Relaxed crystal structures

Fe2InO4 (C2/m), relaxed in r2SCAN:
{"group": "C2/m", "cell": {"a": 5.714, "b": 3.393, "c": 8.756, "beta": 103.31}, "sites": [["Fe", "4i", 0.1955, 0, 0.642], ["In", "2a", 0, 0, 0], ["O", "4i", 0.1491, 0, 0.3855], ["O", "4i", 0.2901, 0, 0.876]]}

MnInGaO4 (R3m), relaxed in r2SCAN:
{"group": "R3m", "cell": {"a": 3.328, "c": 26.247}, "sites": [["In", "3a", 0, 0, 0], ["Ga", "3a", 0, 0, 0.2188], ["Mn", "3a", 0, 0, 0.7854], ["O", "3a", 0, 0, 0.2931], ["O", "3a", 0, 0, 0.1442], ["O", "3a", 0, 0, 0.7075], ["O", "3a", 0, 0, 0.885]]}

Li2FeInO4 (Pm), relaxed in r2SCAN:
{"group": "Pm", "cell": {"a": 5.637, "b": 3.288, "c": 5.099, "beta": 89.82}, "sites": [["In", "1a", 0, 0, 0], ["Fe", "1a", 0.3517, 0, 0.4997], ["Li", "1b", 0.5008, 0.5, -0.0056], ["Li", "1b", 0.8334, 0.5, 0.5047], ["O", "1a", 0.0238, 0, 0.4073], ["O", "1a", 0.3468, 0, 0.8702], ["O", "1b", 0.4863, 0.5, 0.3907], ["O", "1b", 0.8196, 0.5, 0.8811]]}

Li2FeInO4 (Pmm2), relaxed in r2SCAN:
{"group": "Pmm2", "cell": {"a": 3.288, "b": 6.614, "c": 4.283}, "sites": [["In", "1a", 0, 0, 0], ["Fe", "1b", 0, 0.5, 0.0034], ["Li", "2h", 0.5, 0.2638, 0.5017], ["O", "1c", 0.5, 0, 0.2882], ["O", "1d", 0.5, 0.5, 0.2192], ["O", "2g", 0, 0.2671, 0.7504]]}

Li2FeInO4 (Amm2), relaxed in r2SCAN:
{"group": "Amm2", "cell": {"a": 3.274, "b": 6.569, "c": 8.808}, "sites": [["In", "2a", 0, 0, 0], ["Fe", "2a", 0, 0, 0.5011], ["Li", "4e", 0.5, 0.243, 0.252], ["O", "2b", 0.5, 0, 0.1364], ["O", "2b", 0.5, 0, 0.6118], ["O", "4d", 0, 0.2654, 0.8759]]}

Li2MnInO4 (P4/mmm), relaxed in r2SCAN:
{"group": "P4/mmm", "cell": {"a": 3.09, "c": 7.977}, "sites": [["Li", "2g", 0, 0, 0.2353], ["Mn", "1c", 0.5, 0.5, 0], ["In", "1d", 0.5, 0.5, 0.5], ["O", "1a", 0, 0, 0], ["O", "1b", 0, 0, 0.5], ["O", "2h", 0.5, 0.5, 0.2371]]}

Na2FeInO4 (Pmm2), relaxed in r2SCAN:
{"group": "Pmm2", "cell": {"a": 3.295, "b": 6.616, "c": 5.275}, "sites": [["In", "1a", 0, 0, 0], ["Fe", "1b", 0, 0.5, -0.0046], ["Na", "2h", 0.5, 0.2636, 0.4969], ["O", "1c", 0.5, 0, 0.2321], ["O", "1d", 0.5, 0.5, 0.1755], ["O", "2g", 0, 0.2654, 0.7909]]}

Li2FeInO4 (Pm), relaxed in r2SCAN+U:
{"group": "Pm", "cell": {"a": 5.64, "b": 3.296, "c": 5.101, "beta": 89.93}, "sites": [["In", "1a", 0, 0, 0], ["Fe", "1a", 0.3535, 0, 0.5006], ["Li", "1b", 0.5019, 0.5, -0.0041], ["Li", "1b", 0.8352, 0.5, 0.5041], ["O", "1a", 0.0249, 0, 0.4071], ["O", "1a", 0.3471, 0, 0.8721], ["O", "1b", 0.4901, 0.5, 0.3901], ["O", "1b", 0.8206, 0.5, 0.8807]]}
